Relaxed point defects in Si2CuP3 (Cmc21)

Each is one defect in a periodic cell, named by the atoms that it adds and removes. Nearby atoms may have rearranged, and its site needn't be the most stable one. Unless it was free, the lattice is the bulk crystal's, which may come from another functional.

P in place of one Si atom (Cu24P73Si47, charge +1), relaxed in r2SCAN:
144
Lattice="11.0004 6.3815 -6.1052 11.0004 -6.3815 6.1052 0 -12.763 -6.1052" pbc="T T T"
Cu 11.014 -4.286 -9.214
Si 9.198 -7.45 -9.134
Si 12.796 -7.443 -9.117
P 7.342 -8.509 -8.384
P 10.998 -8.521 -8.425
P 14.661 -8.502 -8.381
P 9.167 -5.315 -8.382
P 12.841 -5.317 -8.367
P 10.996 -2.139 -8.422
Cu 5.49 -11.675 -6.157
Cu 16.509 -11.671 -6.157
Cu 11.005 -8.483 -6.163
Cu 5.501 -5.305 -6.161
Cu 16.5 -5.291 -6.161
Cu 11.005 -2.104 -6.161
Cu 11.009 4.293 -6.157
P 1.808 -11.699 -6.075
Si 9.203 -11.701 -6.084
Si 12.801 -11.698 -6.083
Si 20.203 -11.72 -6.092
Si 3.688 -8.497 -6.097
Si 7.303 -8.509 -6.087
Si 14.705 -8.499 -6.075
Si 18.304 -8.506 -6.087
Si 9.205 -5.317 -6.075
Si 12.8 -5.315 -6.063
Si 7.301 -2.124 -6.084
Si 14.699 -2.12 -6.073
Si 9.198 1.072 -6.083
Si 12.803 1.071 -6.086
P 11.003 -10.63 -5.365
P 5.497 -7.462 -5.356
P 16.511 -7.439 -5.361
P 11.002 -4.247 -5.359
P 11.007 2.14 -5.365
P 3.649 -10.656 -5.347
P 7.335 -10.644 -5.334
P 14.663 -10.635 -5.333
P 18.36 -10.642 -5.331
P 9.162 -7.453 -5.331
P 12.841 -7.452 -5.325
P 7.339 -4.264 -5.332
P 14.662 -4.255 -5.329
P 9.166 -1.065 -5.335
P 12.837 -1.063 -5.328
Cu 5.498 -13.854 -3.102
Cu 16.505 -13.852 -3.105
Cu 10.998 -10.659 -3.105
Cu 5.5 -7.472 -3.099
Cu 16.504 -7.472 -3.102
Cu 11 -4.282 -3.101
Cu 5.502 -1.09 -3.104
Cu 16.498 -1.089 -3.104
Cu 11.001 2.096 -3.106
Si 9.194 -13.829 -3.038
Si 12.797 -13.827 -3.033
Si 3.694 -10.648 -3.016
Si 7.302 -10.639 -3.03
Si 14.701 -10.639 -3.032
Si 18.305 -10.645 -3.028
Si 1.801 -7.455 -3.025
Si 9.205 -7.451 -3.027
Si 12.804 -7.453 -3.024
Si 20.198 -7.455 -3.037
Si 3.703 -4.266 -3.033
Si 7.302 -4.265 -3.028
Si 14.701 -4.261 -3.028
Si 18.298 -4.268 -3.03
Si 9.205 -1.072 -3.035
Si 12.8 -1.071 -3.025
Si 7.304 2.12 -3.029
Si 14.696 2.124 -3.029
P 7.34 -14.887 -2.278
P 10.994 -14.89 -2.314
P 14.663 -14.879 -2.283
P 5.498 -11.709 -2.317
P 9.162 -11.696 -2.279
P 12.839 -11.695 -2.284
P 16.5 -11.707 -2.317
P 3.663 -8.509 -2.275
P 7.342 -8.507 -2.279
P 11.002 -8.515 -2.308
P 14.666 -8.504 -2.274
P 18.344 -8.512 -2.279
P 1.842 -5.32 -2.279
P 5.499 -5.327 -2.309
P 9.165 -5.314 -2.27
P 12.841 -5.317 -2.275
P 16.496 -5.329 -2.307
P 20.162 -5.319 -2.28
P 3.664 -2.123 -2.284
P 7.344 -2.127 -2.285
P 10.999 -2.138 -2.31
P 14.661 -2.125 -2.275
P 18.337 -2.131 -2.284
P 5.5 1.052 -2.311
P 9.163 1.064 -2.279
P 12.841 1.065 -2.277
P 16.494 1.057 -2.312
Cu 11.017 -14.882 -0.055
Cu 11.007 -8.48 -0.051
Cu 11.006 -2.106 -0.053
Si 9.209 -11.692 0.022
Si 12.803 -11.693 0.015
Si 7.3 -8.506 0.022
Si 14.707 -8.507 0.028
Cu 5.5 -5.28 -0.048
Si 9.2 -5.317 0.031
Si 12.804 -5.318 0.024
Cu 16.498 -5.291 -0.05
Si 3.716 -2.113 0.009
Si 7.306 -2.125 0.014
Si 14.702 -2.122 0.026
Si 18.293 -2.131 0.015
P 11.042 -17.028 0.742
P 11.01 -10.63 0.742
P 5.503 -7.436 0.741
P 16.506 -7.441 0.743
P 5.51 -1.059 0.746
P 16.506 -1.058 0.743
P 9.17 -13.839 0.765
P 12.842 -13.828 0.78
P 7.34 -10.645 0.774
P 14.663 -10.644 0.774
P 9.162 -7.452 0.774
P 12.844 -7.449 0.782
P 7.343 -4.255 0.78
P 11.01 -4.253 0.752
P 14.658 -4.258 0.782
P 18.337 -4.261 0.778
P 3.652 -4.24 0.777
P 9.164 -1.071 0.769
P 12.84 -1.07 0.777
P 20.154 -1.077 0.776
P 1.828 -1.048 0.76
Cu 11.001 -10.669 3.001
Cu 11.001 -4.282 3.014
Si 9.194 -7.456 3.071
Si 12.791 -7.468 3.086
Si 7.292 -4.257 3.078
Si 14.712 -4.253 3.084
P 10.988 -8.526 3.795
P 9.155 -5.319 3.828
P 12.824 -5.309 3.837

Si in place of one P atom (Cu24P71Si49, charge -1), relaxed in r2SCAN:
144
Lattice="11.0004 6.3815 -6.1052 11.0004 -6.3815 6.1052 0 -12.763 -6.1052" pbc="T T T"
Cu 10.924 -4.233 -9.252
Si 9.22 -7.456 -9.126
Si 12.798 -7.445 -9.132
P 11.003 -8.551 -8.43
P 7.348 -8.505 -8.381
P 14.657 -8.517 -8.388
P 9.161 -5.313 -8.382
Si 12.756 -5.27 -8.415
P 10.994 -2.128 -8.412
Cu 5.51 -11.673 -6.163
Cu 16.504 -11.668 -6.157
Cu 11.005 -8.481 -6.164
Cu 5.503 -5.287 -6.159
Cu 16.503 -5.286 -6.162
Cu 11.001 -2.108 -6.152
Cu 11.002 4.279 -6.162
Si 1.814 -11.701 -6.071
Si 9.206 -11.694 -6.08
Si 12.804 -11.695 -6.084
Si 20.204 -11.691 -6.084
Si 3.709 -8.505 -6.084
Si 7.31 -8.502 -6.082
Si 14.694 -8.497 -6.087
Si 18.299 -8.505 -6.08
Si 9.219 -5.297 -6.077
Si 12.797 -5.313 -6.096
Si 7.304 -2.126 -6.085
Si 14.706 -2.135 -6.089
Si 9.203 1.07 -6.081
Si 12.805 1.061 -6.082
P 11.006 -10.631 -5.364
P 5.508 -7.438 -5.366
P 16.5 -7.438 -5.367
P 11.005 2.13 -5.368
P 3.676 -10.629 -5.334
P 7.347 -10.639 -5.329
P 14.661 -10.632 -5.33
P 18.344 -10.639 -5.324
P 9.167 -7.438 -5.331
P 12.84 -7.443 -5.314
P 7.344 -4.259 -5.33
P 14.655 -4.261 -5.315
P 11.004 -4.249 -5.324
P 9.16 -1.064 -5.327
P 12.847 -1.074 -5.333
Cu 5.502 -13.853 -3.101
Cu 16.504 -13.855 -3.104
Cu 11.006 -10.663 -3.104
Cu 5.515 -7.46 -3.106
Cu 16.503 -7.473 -3.105
Cu 10.988 -4.284 -3.076
Cu 5.5 -1.092 -3.106
Cu 16.503 -1.095 -3.107
Cu 10.993 2.074 -3.112
Si 9.201 -13.832 -3.025
Si 12.802 -13.833 -3.029
Si 3.691 -10.65 -3.031
Si 18.299 -10.654 -3.023
Si 7.312 -10.648 -3.026
Si 14.698 -10.641 -3.029
Si 1.811 -7.467 -3.021
Si 12.804 -7.459 -3.028
Si 9.204 -7.448 -3.03
Si 20.205 -7.442 -3.025
Si 3.7 -4.263 -3.027
Si 7.299 -4.259 -3.03
Si 14.703 -4.254 -3.028
Si 18.298 -4.259 -3.027
Si 9.197 -1.071 -3.027
Si 12.8 -1.075 -3.031
Si 7.302 2.122 -3.027
Si 14.708 2.117 -3.021
P 7.341 -14.893 -2.275
P 11.002 -14.898 -2.316
P 14.663 -14.885 -2.278
P 5.512 -11.696 -2.321
P 9.174 -11.697 -2.272
P 12.841 -11.7 -2.273
P 16.491 -11.707 -2.312
P 3.686 -8.5 -2.284
P 7.348 -8.51 -2.28
P 11 -8.516 -2.308
P 14.664 -8.507 -2.272
P 18.345 -8.512 -2.279
P 1.841 -5.326 -2.277
P 5.504 -5.32 -2.31
P 9.153 -5.316 -2.266
P 12.843 -5.32 -2.273
P 16.499 -5.324 -2.309
P 20.156 -5.307 -2.275
P 3.662 -2.128 -2.28
P 7.339 -2.128 -2.274
P 10.998 -2.13 -2.304
P 14.663 -2.122 -2.271
P 18.341 -2.127 -2.273
P 16.505 1.046 -2.311
P 5.503 1.056 -2.316
P 9.157 1.057 -2.274
P 12.843 1.057 -2.279
Cu 11.004 -14.852 -0.058
Cu 11.005 -8.479 -0.052
Cu 5.504 -5.291 -0.052
Cu 16.504 -5.286 -0.051
Si 9.204 -11.695 0.028
Si 12.803 -11.701 0.026
Si 7.301 -8.507 0.02
Si 14.705 -8.503 0.026
Si 9.2 -5.314 0.03
Si 12.802 -5.315 0.023
Si 3.699 -2.125 0.021
Si 7.297 -2.123 0.026
Cu 11.003 -2.094 -0.047
Si 14.707 -2.12 0.027
Si 18.309 -2.121 0.026
P 10.999 -17.005 0.714
P 11.006 -10.632 0.743
P 5.502 -7.444 0.738
P 16.507 -7.44 0.739
P 11.003 -4.25 0.743
P 5.499 -1.058 0.741
P 16.508 -1.056 0.742
P 9.16 -13.828 0.781
P 12.848 -13.834 0.78
P 7.342 -10.64 0.777
P 14.662 -10.637 0.778
P 9.161 -7.449 0.776
P 12.844 -7.448 0.779
P 3.662 -4.259 0.78
P 7.34 -4.257 0.78
P 14.661 -4.254 0.78
P 18.344 -4.256 0.778
P 1.845 -1.082 0.772
P 9.158 -1.065 0.78
P 12.845 -1.066 0.778
P 20.167 -1.062 0.779
Cu 11.002 -10.665 3.002
Cu 11.002 -4.285 3.003
Si 9.199 -7.453 3.074
Si 12.8 -7.452 3.079
Si 7.3 -4.265 3.079
Si 14.7 -4.26 3.08
P 10.998 -8.517 3.79
P 9.159 -5.321 3.825
P 12.843 -5.32 3.835
